Relaxed structures from a DFT study of F on C's site at the Si core of the basal 30° Shockley partial in SiC (P63mc)

They can include metastable forms and reference structures, such as a clean host or a free molecule. Learned potentials proposed many of the starting structures, and made any amorphous part.

The defect in the dipole's cell (C447FSi448, charge +1), relaxed in r2SCAN:
896
Lattice="19.1785 -20.1684 -0.681 18.2296 20.1684 0.7312 0 0 12.3107" pbc="T T T"
C 20.747 -0.311 0.028
Si 17.155 0.312 0.041
Si 20.829 -2.202 0.149
C 15.405 -0.329 0.095
Si 11.872 0.265 0.051
C 17.265 -17.957 0.182
Si 20.832 -17.335 0.19
C 20.885 -15.445 0.245
Si 19.107 -4.731 0.238
C 24.395 -2.912 0.227
C 19.064 -2.833 0.169
Si 15.497 -2.218 0.2
C 15.55 -15.433 0.274
Si 19.111 -14.812 0.254
C 19.139 -12.916 0.287
C 24.501 -12.934 0.316
Si 15.585 -12.285 0.319
Si 20.923 -12.297 0.291
C 15.592 -10.401 0.323
C 20.93 -10.405 0.306
Si 17.369 -9.773 0.303
Si 22.711 -9.777 0.329
C 17.363 -7.879 0.289
C 22.704 -7.876 0.327
Si 15.583 -7.259 0.301
Si 20.917 -7.254 0.291
C 15.565 -5.373 0.276
C 20.899 -5.359 0.252
Si 13.784 -4.753 0.314
Si 24.43 -4.782 0.298
C 13.747 -2.86 0.28
Si 10.251 -2.316 0.339
C 13.805 -12.898 0.355
C 10.257 -10.382 0.422
C 26.288 -10.414 0.391
Si 12.038 -9.767 0.372
C 12.034 -7.887 0.356
Si 10.253 -7.279 0.416
Si 26.283 -7.241 0.404
C 10.25 -5.409 0.422
C 26.273 -5.315 0.383
Si 26.198 -2.512 0.353
Si 28.071 -9.782 0.456
C 28.066 -7.867 0.483
Si 8.479 -4.781 0.495
Si 29.887 -4.703 0.545
C 8.487 -2.903 0.536
F 25.666 -0.856 0.54
C 31.663 -5.35 0.596
C 29.918 -2.797 0.598
Si 4.996 -2.221 0.649
Si 8.667 0.247 0.593
C 3.216 -2.844 0.663
Si 31.741 -2.187 0.682
C 5.071 -0.328 0.748
C 31.843 -0.291 0.811
Si 3.321 0.311 0.774
Si 35.413 0.321 0.828
Si 30.102 0.363 0.858
C 3.422 2.2 0.871
Si 7.05 2.784 0.939
Si 33.737 2.848 0.947
C 8.849 2.113 0.991
C 30.201 2.254 1.001
C 7.091 4.681 0.997
Si 5.303 5.331 0.964
Si 7.112 7.849 1.044
Si 28.495 3.002 1.116
Si 10.701 5.292 1.125
Si 32.018 5.381 1.056
C 10.692 7.207 1.127
C 28.494 4.849 1.152
Si 26.715 5.44 1.233
C 26.71 7.311 1.228
Si 12.475 7.848 1.209
Si 28.49 7.917 1.165
C 12.465 9.75 1.218
Si 24.925 10.407 1.225
C 24.927 12.286 1.221
C 25.01 2.2 1.289
C 12.502 4.682 1.262
C 23.191 4.747 1.321
Si 16.081 5.349 1.332
Si 21.407 5.373 1.345
C 16.055 7.245 1.287
C 21.387 7.264 1.31
Si 17.829 7.877 1.307
Si 23.154 7.905 1.284
C 17.818 9.766 1.293
C 23.149 9.782 1.265
Si 14.249 10.388 1.263
Si 19.596 10.402 1.292
C 14.25 12.291 1.282
C 19.601 12.294 1.299
Si 12.47 12.919 1.25
Si 17.825 12.916 1.308
Si 23.157 12.913 1.268
C 17.847 14.806 1.337
C 23.172 14.795 1.3
Si 16.076 15.439 1.336
Si 21.407 15.433 1.335
C 14.347 2.189 1.429
C 19.717 2.214 1.434
Si 12.528 2.784 1.359
Si 17.924 2.837 1.433
Si 23.219 2.861 1.368
C 17.871 4.725 1.363
C 16.124 17.334 1.394
Si 17.916 17.964 1.413
Si 19.82 0.32 1.547
C 17.994 19.859 1.489
C 18.073 -0.323 1.584
C 23.324 -0.326 1.587
Si 14.459 0.298 1.607
C 19.927 -17.961 1.714
Si 18.164 -17.33 1.73
C 16.4 -2.846 1.739
C 21.72 -2.841 1.721
Si 18.156 -2.212 1.696
Si 23.48 -2.231 1.732
C 12.669 -0.351 1.699
Si 24.994 0.354 1.678
C 18.213 -15.441 1.786
Si 16.446 -14.804 1.814
Si 21.791 -14.821 1.795
C 16.47 -12.912 1.848
C 21.817 -12.922 1.828
Si 18.251 -12.292 1.831
C 18.259 -10.403 1.84
Si 20.037 -9.774 1.842
C 14.696 -7.878 1.848
C 20.031 -7.877 1.832
Si 18.247 -7.255 1.822
C 18.228 -5.366 1.788
C 23.567 -5.372 1.85
Si 16.443 -4.739 1.798
Si 21.769 -4.739 1.795
Si 12.832 -2.232 1.811
Si 12.926 -12.267 1.906
Si 23.605 -12.304 1.853
C 12.928 -10.392 1.902
C 23.608 -10.407 1.875
Si 14.703 -9.768 1.865
Si 25.392 -9.778 1.921
C 25.385 -7.865 1.933
Si 12.914 -7.262 1.883
Si 23.589 -7.262 1.88
C 12.896 -5.376 1.869
Si 11.115 -4.754 1.944
C 27.204 -2.808 1.898
Si 9.364 -9.766 1.97
C 9.361 -7.892 1.96
Si 7.588 -7.27 2.02
Si 28.971 -7.246 2.041
C 7.597 -5.396 2.045
Si 27.198 -4.729 1.96
C 11.07 -2.829 1.952
C 28.981 -5.34 2.059
Si 5.837 -4.747 2.104
Si 7.665 -2.257 2.118
Si 29.044 -2.168 2.14
Si 32.576 -4.722 2.158
C 5.875 -2.854 2.163
C 32.619 -2.823 2.218
Si 2.344 -2.208 2.213
C 7.826 -0.367 2.196
Si 27.562 0.548 2.241
Si 34.423 -2.2 2.259
C 2.414 -0.314 2.29
Si 0.661 0.318 2.31
Si 6.024 0.286 2.277
C 29.201 -0.283 2.383
C 34.502 -0.305 2.351
Si 32.742 0.333 2.379
C 6.124 2.172 2.445
Si 4.342 2.816 2.428
C 32.839 2.221 2.479
Si 31.092 2.868 2.544
C 4.393 4.708 2.487
Si 9.783 2.724 2.622
C 9.794 4.642 2.628
C 31.125 4.756 2.599
Si 8.002 5.303 2.561
C 8.009 7.215 2.588
C 27.614 2.354 2.655
Si 29.374 5.433 2.681
C 29.378 7.306 2.695
Si 9.794 7.841 2.656
C 9.788 9.748 2.684
Si 11.572 10.383 2.749
Si 25.86 2.92 2.812
C 25.825 4.788 2.782
Si 13.399 5.327 2.803
Si 24.054 5.402 2.843
C 13.378 7.228 2.763
C 24.044 7.284 2.818
Si 15.156 7.865 2.813
Si 20.494 7.887 2.847
Si 25.817 7.914 2.772
C 15.144 9.758 2.808
C 20.486 9.772 2.829
C 25.814 9.785 2.755
Si 16.925 10.395 2.83
Si 22.261 10.408 2.808
C 11.571 12.291 2.775
C 16.929 12.292 2.842
C 22.265 12.294 2.81
Si 15.15 12.915 2.831
Si 20.493 12.917 2.838
C 11.612 2.135 2.901
C 22.361 2.223 2.935
C 15.196 4.712 2.872
C 20.532 4.735 2.897
Si 18.748 5.362 2.894
C 18.723 7.255 2.852
C 15.171 14.808 2.86
C 20.513 14.803 2.869
Si 18.745 15.437 2.886
C 18.789 17.33 2.941
C 17.046 2.205 2.983
Si 15.245 2.823 2.956
Si 20.578 2.849 2.96
C 15.413 -0.334 3.139
C 20.692 -0.319 3.118
C 26.058 -0.261 3.069
Si 17.158 0.31 3.099
Si 22.422 0.329 3.095
Si 20.807 -2.209 3.237
C 17.264 -17.957 3.258
Si 20.833 -17.336 3.266
C 20.886 -15.446 3.323
Si 19.112 -14.812 3.331
C 20.891 -5.364 3.339
Si 19.1 -4.735 3.32
C 13.747 -2.865 3.336
C 19.049 -2.839 3.254
C 24.444 -2.81 3.295
Si 15.496 -2.222 3.265
Si 26.228 -2.15 3.346
Si 11.797 0.255 3.3
C 15.551 -15.433 3.35
C 13.807 -12.9 3.432
C 19.139 -12.917 3.365
C 24.499 -12.931 3.394
Si 15.586 -12.286 3.394
Si 20.923 -12.297 3.369
C 15.592 -10.402 3.397
C 20.929 -10.406 3.384
Si 12.037 -9.768 3.448
Si 17.369 -9.773 3.38
Si 22.71 -9.779 3.41
C 12.034 -7.887 3.433
C 17.363 -7.88 3.365
C 22.701 -7.88 3.412
Si 15.583 -7.26 3.379
Si 20.914 -7.256 3.374
C 15.565 -5.374 3.351
Si 13.785 -4.755 3.387
Si 24.472 -4.72 3.38
C 10.255 -10.382 3.5
C 26.288 -10.414 3.47
Si 28.072 -9.782 3.535
Si 10.253 -7.281 3.484
Si 26.281 -7.243 3.488
C 10.249 -5.411 3.492
C 26.274 -5.335 3.469
C 28.067 -7.869 3.562
Si 8.476 -4.787 3.584
Si 29.892 -4.707 3.631
C 8.476 -2.914 3.647
Si 10.231 -2.314 3.6
C 31.668 -5.352 3.675
C 3.216 -2.843 3.735
C 29.924 -2.801 3.687
Si 4.997 -2.221 3.719
Si 31.74 -2.186 3.765
C 5.08 -0.327 3.791
Si 3.325 0.31 3.832
Si 8.595 0.262 3.842
C 31.827 -0.292 3.903
Si 35.413 0.321 3.902
C 3.425 2.199 3.946
Si 30.067 0.359 3.959
Si 7.036 2.799 4.024
Si 33.737 2.848 4.023
Si 5.299 5.336 4.043
C 8.814 2.137 4.088
C 30.196 2.242 4.08
C 7.083 4.691 4.077
Si 32.02 5.38 4.132
Si 7.112 7.849 4.122
C 10.222 -0.505 4.163
Si 28.47 2.924 4.192
C 28.482 4.801 4.221
Si 10.703 5.292 4.2
C 10.693 7.207 4.204
Si 28.487 7.916 4.241
C 12.508 4.686 4.334
Si 26.713 5.42 4.306
C 26.709 7.298 4.3
Si 12.475 7.847 4.287
C 12.466 9.749 4.297
C 23.149 9.781 4.341
Si 14.249 10.387 4.341
Si 24.925 10.408 4.301
C 24.927 12.288 4.297
Si 12.472 12.918 4.328
Si 23.157 12.914 4.344
C 25 2.262 4.38
Si 12.542 2.794 4.43
C 17.869 4.725 4.441
C 23.184 4.756 4.398
Si 16.079 5.348 4.41
Si 21.405 5.377 4.423
C 16.054 7.244 4.365
C 21.385 7.267 4.388
Si 17.829 7.877 4.384
Si 23.154 7.903 4.36
C 17.818 9.766 4.371
Si 19.596 10.401 4.37
C 14.251 12.29 4.361
C 19.601 12.294 4.376
Si 17.825 12.916 4.386
C 17.848 14.805 4.415
C 23.172 14.796 4.372
Si 16.077 15.438 4.414
Si 21.407 15.433 4.411
C 14.365 2.191 4.501
C 19.711 2.214 4.517
Si 17.92 2.836 4.514
Si 23.225 2.871 4.451
C 16.124 17.334 4.47
Si 17.916 17.964 4.49
C 23.364 -0.293 4.622
Si 19.795 0.319 4.638
Si 25.111 0.373 4.555
C 17.993 19.858 4.566
C 18.046 -0.322 4.671
Si 14.545 0.297 4.671
C 19.929 -17.962 4.791
Si 18.164 -17.331 4.807
C 16.386 -2.843 4.82
C 21.733 -2.827 4.79
Si 18.143 -2.211 4.778
Si 23.5 -2.183 4.793
C 12.855 -0.366 4.757
C 18.213 -15.442 4.864
Si 16.445 -14.805 4.891
Si 21.788 -14.817 4.873
C 16.469 -12.912 4.926
C 21.816 -12.92 4.906
Si 18.25 -12.292 4.909
Si 23.605 -12.305 4.932
C 18.258 -10.404 4.918
Si 14.708 -9.774 4.942
Si 20.036 -9.775 4.921
C 14.706 -7.891 4.926
C 20.027 -7.878 4.913
Si 18.244 -7.256 4.901
C 12.93 -5.415 4.947
C 18.222 -5.366 4.869
C 23.579 -5.348 4.915
Si 16.436 -4.738 4.878
Si 21.78 -4.726 4.869
C 27.193 -2.746 4.93
Si 12.878 -2.26 4.886
Si 12.925 -12.268 4.98
C 12.928 -10.392 4.979
C 23.608 -10.408 4.954
Si 9.365 -9.761 5.048
Si 25.392 -9.776 5.001
C 9.364 -7.884 5.038
C 25.384 -7.864 5.014
Si 12.931 -7.282 4.961
Si 23.594 -7.247 4.952
Si 11.155 -4.834 5.019
Si 27.187 -4.678 5.008
C 11.171 -3.005 5.022
Si 7.587 -7.272 5.099
Si 28.966 -7.236 5.118
C 7.589 -5.401 5.125
C 28.971 -5.328 5.136
Si 5.827 -4.753 5.182
Si 32.58 -4.724 5.235
C 5.842 -2.868 5.242
Si 7.602 -2.25 5.199
Si 29.02 -2.15 5.223
C 32.627 -2.827 5.295
Si 2.35 -2.209 5.291
Si 34.427 -2.201 5.335
C 7.615 -0.357 5.296
C 2.432 -0.314 5.366
C 34.513 -0.306 5.424
Si 0.668 0.316 5.387
Si 5.928 0.301 5.368
Si 32.76 0.333 5.447
C 29.153 -0.262 5.484
C 6.1 2.186 5.525
Si 4.332 2.827 5.508
C 32.841 2.221 5.553
Si 31.093 2.868 5.615
C 4.387 4.716 5.565
Si 8.004 5.304 5.638
C 27.591 2.378 5.748
Si 9.802 2.737 5.69
C 9.8 4.649 5.705
C 31.125 4.755 5.672
Si 29.372 5.426 5.742
C 8.01 7.215 5.666
Si 9.795 7.841 5.735
C 13.377 7.226 5.843
C 29.377 7.302 5.764
Si 25.818 7.915 5.845
C 9.788 9.748 5.763
C 25.816 9.787 5.83
Si 11.57 10.386 5.827
C 10.247 -0.513 5.902
Si 25.842 2.942 5.885
C 25.824 4.807 5.865
Si 13.397 5.323 5.885
Si 24.053 5.409 5.919
C 18.724 7.256 5.93
C 24.043 7.291 5.896
Si 15.156 7.864 5.892
Si 20.494 7.888 5.925
C 15.144 9.757 5.886
C 20.486 9.773 5.907
Si 16.925 10.394 5.908
Si 22.261 10.408 5.885
C 11.569 12.296 5.853
C 16.929 12.291 5.92
C 22.267 12.296 5.887
Si 15.151 12.914 5.909
Si 20.493 12.918 5.915
C 15.174 14.807 5.938
C 20.514 14.804 5.946
C 11.643 2.153 5.96
C 22.366 2.23 6.014
Si 15.242 2.822 6.038
Si 20.583 2.85 6.038
C 15.195 4.712 5.953
C 20.533 4.737 5.974
Si 18.749 5.362 5.971
Si 18.746 15.437 5.963
C 18.791 17.332 6.019
C 25.955 -0.29 6.067
Si 22.458 0.337 6.146
Si 27.595 0.562 6.117
C 17.044 2.206 6.067
C 20.716 -0.314 6.189
Si 11.873 0.265 6.207
Si 17.156 0.312 6.204
C 17.264 -17.958 6.335
Si 20.831 -17.336 6.346
C 19.056 -2.836 6.327
Si 20.818 -2.203 6.308
C 15.406 -0.329 6.255
C 15.549 -15.434 6.428
C 20.884 -15.446 6.401
Si 19.111 -14.812 6.409
C 19.139 -12.916 6.443
Si 20.924 -12.296 6.447
C 17.362 -7.879 6.446
Si 20.916 -7.251 6.45
C 15.564 -5.374 6.433
C 20.896 -5.359 6.412
Si 19.104 -4.732 6.396
C 13.747 -2.86 6.436
C 24.433 -2.807 6.365
Si 15.496 -2.218 6.358
Si 26.206 -2.143 6.384
C 13.805 -12.899 6.509
C 24.502 -12.934 6.472
Si 15.585 -12.286 6.473
C 15.592 -10.402 6.478
C 20.93 -10.404 6.462
C 26.288 -10.412 6.547
Si 12.038 -9.767 6.526
Si 17.368 -9.773 6.459
Si 22.712 -9.774 6.486
C 12.034 -7.886 6.511
C 22.704 -7.87 6.485
Si 15.582 -7.259 6.457
C 26.278 -5.309 6.535
Si 13.783 -4.753 6.471
Si 24.471 -4.707 6.453
Si 10.252 -2.316 6.494
C 10.258 -10.38 6.575
Si 28.071 -9.778 6.612
C 28.066 -7.863 6.639
Si 10.253 -7.279 6.571
Si 26.283 -7.225 6.561
C 10.25 -5.409 6.577
Si 8.479 -4.781 6.651
Si 29.893 -4.703 6.703
C 8.487 -2.904 6.691
Si 8.667 0.247 6.748
C 31.669 -5.351 6.752
C 3.216 -2.844 6.819
C 29.932 -2.803 6.756
Si 4.995 -2.221 6.805
Si 31.749 -2.19 6.838
C 5.07 -0.328 6.903
Si 3.321 0.311 6.929
C 31.876 -0.296 6.971
Si 30.145 0.349 7.033
Si 35.412 0.321 6.98
C 3.422 2.2 7.026
C 8.849 2.113 7.147
Si 7.05 2.783 7.094
Si 33.736 2.847 7.1
Si 5.303 5.331 7.12
C 30.202 2.248 7.155
C 7.091 4.681 7.153
Si 32.018 5.38 7.208
Si 7.112 7.85 7.2
Si 28.486 2.984 7.268
C 28.493 4.838 7.298
Si 10.701 5.292 7.281
C 10.692 7.207 7.283
Si 28.49 7.918 7.315
C 12.502 4.682 7.418
Si 26.717 5.444 7.377
C 16.055 7.245 7.442
C 26.711 7.314 7.376
Si 12.475 7.849 7.365
Si 23.153 7.906 7.437
C 12.465 9.751 7.375
C 17.818 9.766 7.449
C 23.149 9.783 7.418
Si 14.249 10.388 7.419
Si 19.596 10.402 7.447
Si 24.926 10.407 7.378
C 14.251 12.29 7.438
C 24.927 12.286 7.376
Si 12.472 12.92 7.405
Si 23.157 12.913 7.423
C 25.007 2.262 7.455
Si 12.529 2.784 7.514
Si 23.232 2.874 7.528
C 17.872 4.725 7.519
C 23.187 4.759 7.476
Si 16.081 5.349 7.488
Si 21.407 5.378 7.5
C 21.386 7.268 7.466
Si 17.829 7.877 7.462
C 19.601 12.295 7.454
Si 17.825 12.916 7.463
C 17.847 14.806 7.493
C 23.171 14.795 7.455
Si 16.076 15.439 7.492
Si 21.407 15.433 7.491
C 16.122 17.335 7.55
Si 25.082 0.361 7.592
C 14.347 2.189 7.585
C 19.719 2.215 7.595
Si 17.926 2.837 7.592
Si 17.916 17.964 7.568
C 17.993 19.859 7.643
C 23.361 -0.297 7.71
Si 19.833 0.323 7.719
C 18.082 -0.321 7.752
Si 14.459 0.299 7.765
C 19.926 -17.961 7.869
Si 18.163 -17.33 7.885
C 18.212 -15.441 7.941
Si 21.791 -14.821 7.95
C 18.228 -5.364 7.946
Si 21.782 -4.723 7.944
C 16.403 -2.844 7.897
C 21.737 -2.825 7.868
Si 18.16 -2.21 7.856
Si 23.503 -2.184 7.866
C 12.67 -0.35 7.856
Si 16.445 -14.805 7.968
C 16.469 -12.912 8.003
C 21.818 -12.921 7.983
Si 18.25 -12.292 7.986
Si 23.606 -12.304 8.008
C 18.259 -10.403 7.996
C 23.609 -10.406 8.029
Si 14.703 -9.767 8.02
Si 20.037 -9.773 7.998
C 14.695 -7.877 8.004
C 20.029 -7.875 7.989
Si 12.914 -7.261 8.039
Si 18.247 -7.254 7.979
Si 23.595 -7.243 8.027
C 12.896 -5.375 8.025
C 23.581 -5.343 7.991
Si 16.443 -4.738 7.955
C 27.206 -2.726 8.003
Si 12.832 -2.232 7.968
Si 12.926 -12.265 8.059
C 12.929 -10.39 8.057
Si 9.365 -9.765 8.125
Si 25.393 -9.772 8.076
C 9.362 -7.892 8.115
C 25.386 -7.857 8.087
Si 11.115 -4.754 8.1
Si 27.191 -4.662 8.075
C 11.07 -2.829 8.108
Si 7.588 -7.27 8.175
Si 28.965 -7.231 8.194
C 7.597 -5.396 8.2
C 28.972 -5.322 8.212
Si 5.837 -4.747 8.259
Si 32.576 -4.722 8.315
C 5.874 -2.854 8.318
Si 7.665 -2.257 8.273
Si 29.05 -2.156 8.296
C 32.619 -2.824 8.379
Si 2.343 -2.208 8.368
Si 34.424 -2.2 8.417
C 7.826 -0.367 8.351
C 2.413 -0.314 8.445
Si 6.023 0.286 8.432
C 34.513 -0.306 8.51
Si 0.66 0.318 8.465
Si 32.758 0.332 8.54
Si 27.66 0.567 8.465
C 29.284 -0.289 8.575
C 6.124 2.172 8.6
C 32.843 2.222 8.634
Si 4.342 2.816 8.583
C 4.393 4.708 8.642
Si 31.096 2.871 8.697
Si 8.002 5.303 8.716
C 8.01 7.215 8.743
C 27.628 2.387 8.836
Si 9.783 2.724 8.777
C 9.794 4.642 8.783
C 31.125 4.759 8.751
Si 29.376 5.439 8.826
C 29.378 7.311 8.845
Si 9.794 7.842 8.812
C 9.788 9.75 8.84
Si 25.869 2.968 8.94
C 25.837 4.826 8.931
C 13.378 7.229 8.919
Si 25.819 7.917 8.925
C 25.816 9.787 8.909
Si 11.57 10.387 8.904
C 11.568 12.297 8.93
C 15.197 4.713 9.028
Si 13.399 5.327 8.959
Si 18.75 5.362 9.049
Si 24.057 5.415 8.994
C 18.724 7.256 9.008
C 24.044 7.295 8.973
Si 15.156 7.865 8.969
Si 20.494 7.89 9.002
C 15.144 9.758 8.964
C 20.486 9.774 8.984
Si 16.925 10.395 8.985
Si 22.261 10.409 8.963
C 16.929 12.292 8.998
C 22.266 12.295 8.965
Si 15.15 12.915 8.986
Si 20.493 12.918 8.993
C 15.172 14.809 9.016
C 20.513 14.804 9.024
Si 18.745 15.437 9.041
C 26.087 -0.239 9.097
C 11.611 2.135 9.056
C 17.047 2.206 9.139
C 22.376 2.233 9.093
Si 15.245 2.823 9.112
Si 20.588 2.849 9.117
C 20.534 4.737 9.053
C 18.788 17.331 9.097
C 15.415 -0.333 9.297
C 20.756 -0.308 9.289
Si 17.163 0.311 9.259
Si 22.518 0.344 9.252
C 17.265 -17.957 9.414
Si 20.833 -17.336 9.421
C 19.067 -2.831 9.409
C 24.454 -2.795 9.437
Si 15.498 -2.221 9.422
Si 20.834 -2.198 9.39
C 15.55 -15.432 9.506
C 20.885 -15.446 9.478
Si 19.111 -14.812 9.486
C 19.139 -12.917 9.52
C 24.5 -12.93 9.549
Si 15.585 -12.285 9.55
Si 20.923 -12.297 9.524
C 20.929 -10.405 9.538
Si 17.369 -9.772 9.535
C 17.363 -7.879 9.521
Si 15.583 -7.259 9.534
Si 20.916 -7.251 9.526
C 15.566 -5.373 9.507
C 20.898 -5.355 9.49
Si 13.785 -4.755 9.543
Si 19.107 -4.729 9.474
Si 24.477 -4.703 9.525
C 13.749 -2.864 9.493
Si 26.221 -2.105 9.451
Si 11.796 0.255 9.456
C 13.805 -12.898 9.587
C 15.592 -10.401 9.553
C 26.288 -10.412 9.623
Si 12.038 -9.767 9.603
Si 22.71 -9.778 9.56
C 12.034 -7.886 9.588
C 22.701 -7.879 9.556
Si 10.253 -7.28 9.639
Si 26.284 -7.227 9.634
C 10.249 -5.411 9.648
C 26.281 -5.306 9.606
C 10.257 -10.379 9.655
Si 28.071 -9.778 9.688
C 28.066 -7.862 9.715
Si 8.476 -4.787 9.739
C 31.663 -5.349 9.831
Si 29.887 -4.699 9.783
C 8.475 -2.914 9.802
Si 10.231 -2.314 9.755
C 3.216 -2.843 9.89
C 29.911 -2.799 9.854
Si 4.997 -2.221 9.874
Si 31.736 -2.184 9.926
C 5.079 -0.327 9.946
Si 3.325 0.31 9.987
Si 8.595 0.262 9.997
C 31.851 -0.289 10.072
Si 35.416 0.321 10.062
Si 30.1 0.367 10.125
C 3.424 2.199 10.101
C 8.813 2.137 10.243
C 30.208 2.255 10.238
Si 7.036 2.799 10.179
Si 33.738 2.848 10.179
C 7.083 4.691 10.232
Si 5.299 5.336 10.198
C 10.221 -0.505 10.318
Si 28.494 2.973 10.347
Si 32.019 5.382 10.286
Si 7.112 7.851 10.277
C 28.493 4.836 10.375
Si 10.703 5.293 10.355
C 10.693 7.208 10.359
Si 12.475 7.849 10.442
Si 28.489 7.92 10.396
C 25.016 2.356 10.496
C 12.507 4.686 10.489
Si 26.717 5.438 10.46
C 16.055 7.245 10.52
C 21.384 7.272 10.543
C 26.71 7.311 10.459
Si 17.829 7.877 10.54
Si 23.153 7.907 10.515
C 12.465 9.751 10.452
C 17.818 9.766 10.526
C 23.149 9.784 10.496
Si 14.248 10.388 10.497
Si 19.596 10.402 10.526
Si 24.926 10.409 10.456
C 14.249 12.291 10.516
C 19.601 12.294 10.532
C 24.928 12.288 10.453
Si 12.469 12.921 10.482
Si 17.825 12.916 10.541
Si 23.157 12.914 10.499
C 23.172 14.796 10.528
Si 25.324 0.526 10.613
Si 12.541 2.794 10.585
Si 23.233 2.896 10.594
C 17.871 4.725 10.597
C 23.184 4.774 10.553
Si 16.08 5.348 10.566
Si 21.405 5.384 10.576
C 17.847 14.806 10.571
Si 16.076 15.438 10.57
Si 21.407 15.433 10.566
C 16.124 17.334 10.628
Si 17.916 17.964 10.646
C 14.364 2.191 10.656
C 19.716 2.214 10.67
Si 17.923 2.836 10.668
C 17.995 19.858 10.724
C 18.062 -0.319 10.825
C 23.538 -0.269 10.833
Si 14.543 0.298 10.826
Si 19.821 0.321 10.791
C 19.929 -17.962 10.947
C 21.765 -2.812 10.946
Si 18.153 -2.208 10.931
Si 23.548 -2.18 10.949
C 12.853 -0.365 10.912
Si 18.164 -17.331 10.963
C 18.213 -15.441 11.019
Si 16.445 -14.804 11.047
Si 21.788 -14.817 11.028
C 18.225 -5.363 11.022
Si 16.439 -4.736 11.032
Si 21.788 -4.722 11.019
C 16.392 -2.841 10.974
Si 12.877 -2.259 11.041
C 16.469 -12.911 11.081
C 21.816 -12.919 11.061
Si 12.926 -12.265 11.138
Si 18.25 -12.292 11.064
Si 23.605 -12.304 11.086
C 12.929 -10.39 11.135
C 18.258 -10.403 11.073
C 23.609 -10.406 11.107
Si 14.708 -9.773 11.098
Si 20.037 -9.774 11.075
C 14.707 -7.89 11.082
C 20.029 -7.876 11.065
Si 12.931 -7.281 11.116
Si 18.246 -7.254 11.055
Si 23.591 -7.26 11.096
C 12.93 -5.415 11.102
C 23.576 -5.371 11.051
Si 27.183 -4.689 11.148
C 27.158 -2.698 11.116
Si 9.366 -9.761 11.204
Si 25.393 -9.776 11.153
C 9.365 -7.884 11.194
C 25.387 -7.861 11.162
Si 11.155 -4.834 11.174
C 11.171 -3.005 11.178
Si 7.587 -7.272 11.255
Si 28.962 -7.237 11.272
C 7.589 -5.401 11.28
C 28.964 -5.323 11.29
Si 5.827 -4.753 11.338
Si 32.577 -4.723 11.391
C 5.842 -2.868 11.397
Si 2.35 -2.209 11.446
Si 7.601 -2.25 11.354
Si 29.004 -2.126 11.382
C 32.623 -2.826 11.454
Si 34.425 -2.2 11.493
C 7.614 -0.357 11.451
C 2.432 -0.314 11.522
Si 0.669 0.316 11.543
Si 5.927 0.302 11.523
C 34.515 -0.305 11.587
C 29.109 -0.231 11.615
Si 32.764 0.335 11.61
C 6.1 2.186 11.68
C 32.845 2.223 11.713
Si 4.332 2.828 11.663
C 4.387 4.716 11.72
Si 9.802 2.737 11.845
Si 31.099 2.874 11.774
C 31.126 4.76 11.831
Si 8.004 5.304 11.793
C 8.009 7.216 11.821
C 27.621 2.459 11.902
C 9.799 4.649 11.86
Si 29.376 5.439 11.903
C 29.378 7.31 11.924
Si 9.795 7.841 11.889
C 9.788 9.749 11.917
Si 27.453 0.636 12.042
Si 25.858 2.969 12.025
C 25.821 4.824 12.031
Si 13.397 5.323 12.039
C 13.377 7.227 11.998
Si 15.156 7.864 12.047
Si 25.818 7.918 12.005
C 15.143 9.758 12.041
C 25.816 9.789 11.988
Si 11.569 10.387 11.982
Si 22.261 10.409 12.041
C 11.566 12.298 12.008
C 22.267 12.296 12.043
C 10.247 -0.513 12.057
C 11.642 2.154 12.116
C 15.195 4.712 12.108
C 20.535 4.737 12.128
Si 18.75 5.362 12.127
Si 24.05 5.418 12.076
C 18.724 7.256 12.086
C 24.042 7.296 12.053
Si 20.495 7.889 12.08
C 20.486 9.773 12.063
Si 16.925 10.394 12.063
C 16.929 12.291 12.075
Si 15.15 12.915 12.064
Si 20.494 12.918 12.071
C 15.172 14.808 12.094
C 20.514 14.804 12.102
Si 18.746 15.437 12.119
C 17.044 2.206 12.22
C 22.376 2.232 12.158
Si 15.241 2.822 12.192
Si 20.586 2.849 12.189
C 18.792 17.332 12.175
Si 22.504 0.342 12.295
